Relaxed surfaces of Tl2HgSnTe4 (I-42m)

Miller indices refer to the conventional cell with roughly a = 8.6 Å, c = 7.3 Å. A slab's termination, or an adsorbate's site, needn't be the most stable one. Unless it was free, the lattice is the bulk crystal's, which may come from another functional.

A (110) slab (3 Hg, 3 Sn, 12 Te and 6 Tl atoms), relaxed in r2SCAN:
24
Lattice="7.1063 0 0 -3.3625 6.2604 0 0 0 32.6968" pbc="T T F"
Tl -0.615 4.732 7.658
Te 0.84 1.452 8.042
Sn 7.066 0.035 10.245
Hg 1.889 3.078 10.151
Te 4.718 3.698 10.211
Te 0.961 5.833 10.331
Te 0.899 1.511 12.408
Tl 4.512 1.57 13.328
Tl -0.762 4.697 13.301
Te 2.74 4.625 14.169
Te 2.844 0.532 16.348
Te -0.908 2.742 16.348
Sn 1.851 3.135 16.348
Hg 3.743 6.248 16.348
Te 2.74 4.625 18.528
Tl 4.512 1.57 19.369
Tl -0.762 4.697 19.396
Te 0.899 1.511 20.289
Te 0.961 5.833 22.366
Sn 7.066 0.035 22.452
Hg 1.889 3.078 22.546
Te 4.718 3.698 22.486
Te 0.84 1.452 24.655
Tl -0.615 4.732 25.038

A (110) slab (3 Hg, 3 Sn, 12 Te and 6 Tl atoms), relaxed in r2SCAN with the first 12 atoms held:
24
Lattice="7.1063 0 0 -3.3625 6.2604 0 0 0 31.8257" pbc="T T F"
Te 0.892 1.492 12.428
Tl 4.489 1.565 13.299
Tl -0.745 4.695 13.299
Te 2.764 4.622 14.17
Hg 0 0 16.348
Te 2.849 0.521 16.348
Te -0.89 2.757 16.348
Sn 1.872 3.13 16.348
Te 2.764 4.622 18.527
Tl 4.489 1.565 19.398
Tl -0.745 4.695 19.398
Te 0.892 1.492 20.269
Tl 4.224 1.528 7.587
Tl -0.652 4.444 7.587
Te 0.841 1.406 7.902
Te 4.694 3.517 10.132
Te 0.877 5.8 10.132
Sn 3.725 6.229 10.212
Hg 1.818 3.039 10.26
Te 4.661 3.582 22.341
Te 0.951 5.801 22.341
Sn 3.706 6.197 22.361
Hg 1.853 3.099 22.738
Te 0.802 1.341 24.565

A (100) slab (3 Hg, 3 Sn, 12 Te and 6 Tl atoms), relaxed in r2SCAN:
24
Lattice="7.2944 0 0 0 8.6252 0 0 0 26.1059" pbc="T T F"
Te 1.967 1.592 7.221
Te 5.327 7.034 7.221
Hg 0 0 8.445
Sn 3.647 0 8.732
Tl 0 4.313 8.924
Tl 3.647 4.313 9.035
Te 5.417 1.519 10.269
Te 1.877 7.106 10.269
Te 1.733 2.77 11.507
Te 5.561 5.855 11.507
Tl 0 0 13.053
Tl 3.647 0 13.053
Sn 0 4.313 13.053
Hg 3.647 4.313 13.053
Te 5.561 2.77 14.599
Te 1.733 5.855 14.599
Te 1.877 1.519 15.837
Te 5.417 7.106 15.837
Tl 3.647 4.313 17.071
Tl 0 4.313 17.182
Sn 3.647 0 17.374
Hg 0 0 17.661
Te 5.327 1.592 18.885
Te 1.967 7.034 18.885

A (310) slab (4 Hg, 4 Sn, 16 Te and 8 Tl atoms), relaxed in r2SCAN with the first 12 atoms held:
32
Lattice="7.2944 0 0 -3.6472 13.6376 0 0 0 26.4794" pbc="T T F"
Te -1.738 7.208 11.097
Sn 0 0 11.876
Hg 3.647 0 11.876
Te 1.909 6.429 12.655
Te 1.738 1.948 12.85
Tl 0 9.546 13.24
Tl 3.647 9.546 13.24
Te 5.385 3.507 13.629
Te 1.909 12.663 13.824
Hg 0 5.455 14.603
Sn 3.647 5.455 14.603
Te -1.738 11.884 15.383
Te -1.644 9.065 7.127
Te 1.721 6.258 8.189
Hg 3.536 8.555 8.754
Sn -0.033 8.179 9.134
Te 5.553 1.071 10.049
Te 1.684 10.091 10.24
Tl 3.541 4.652 10.329
Tl -0.112 4.222 10.654
Te -1.89 11.684 11.01
Tl 3.648 1.199 15.619
Te -1.922 7.436 15.604
Tl 0.008 1.335 15.668
Te 1.804 9.079 16.432
Te 1.947 4.531 16.617
Sn 0.046 11.02 17.361
Hg 3.774 11.427 17.604
Tl 0.213 6.918 18.151
Te 1.653 13.026 18.367
Tl 3.862 7.473 18.476
Te -1.67 10.089 19.335

A (321) slab (5 Hg, 5 Sn, 20 Te and 10 Tl atoms), relaxed in r2SCAN with the first 16 atoms held:
40
Lattice="7.1063 0 0 2.2532 16.7974 0 0 0 25.2787" pbc="T T F"
Te 8.465 15.878 10.719
Tl 4.489 6.994 10.908
Hg 5.616 15.393 10.908
Te 6.126 3.693 11.259
Te 7.998 7.242 11.746
Tl 2.617 4.078 12.044
Sn 3.744 12.477 12.044
Te 8.088 12.128 12.18
Te 4.721 10.045 12.992
Tl 0.745 1.161 13.181
Hg 1.872 9.56 13.181
Te 4.636 14.657 13.533
Te 4.254 1.409 14.019
Sn 7.106 6.643 14.317
Tl 8.233 15.042 14.317
Te 4.345 6.295 14.453
Te 5.987 2.008 7.182
Te 6.087 6.936 7.745
Tl 3.081 16.187 7.803
Hg 7.061 4.274 8.473
Te 2.785 4.9 8.452
Sn 1.555 7.314 8.48
Te 2.789 9.658 8.81
Tl 8.309 12.834 8.949
Te 4.591 13.038 9.453
Sn 5.204 1.537 9.775
Tl 6.331 9.916 9.936
Te 2.449 1.157 9.982
Te 0.969 4.21 15.236
Hg 5.235 3.675 15.537
Tl 6.235 12.308 15.612
Te 7.934 8.872 15.76
Tl 4.083 9.508 16.338
Te 2.461 12.317 16.337
Sn 3.288 0.831 16.596
Te 0.556 0.444 16.696
Hg 3.793 14.558 17.018
Tl 2.73 5.755 17.456
Te 6.534 15.201 17.502
Te 4.261 2.965 18.088
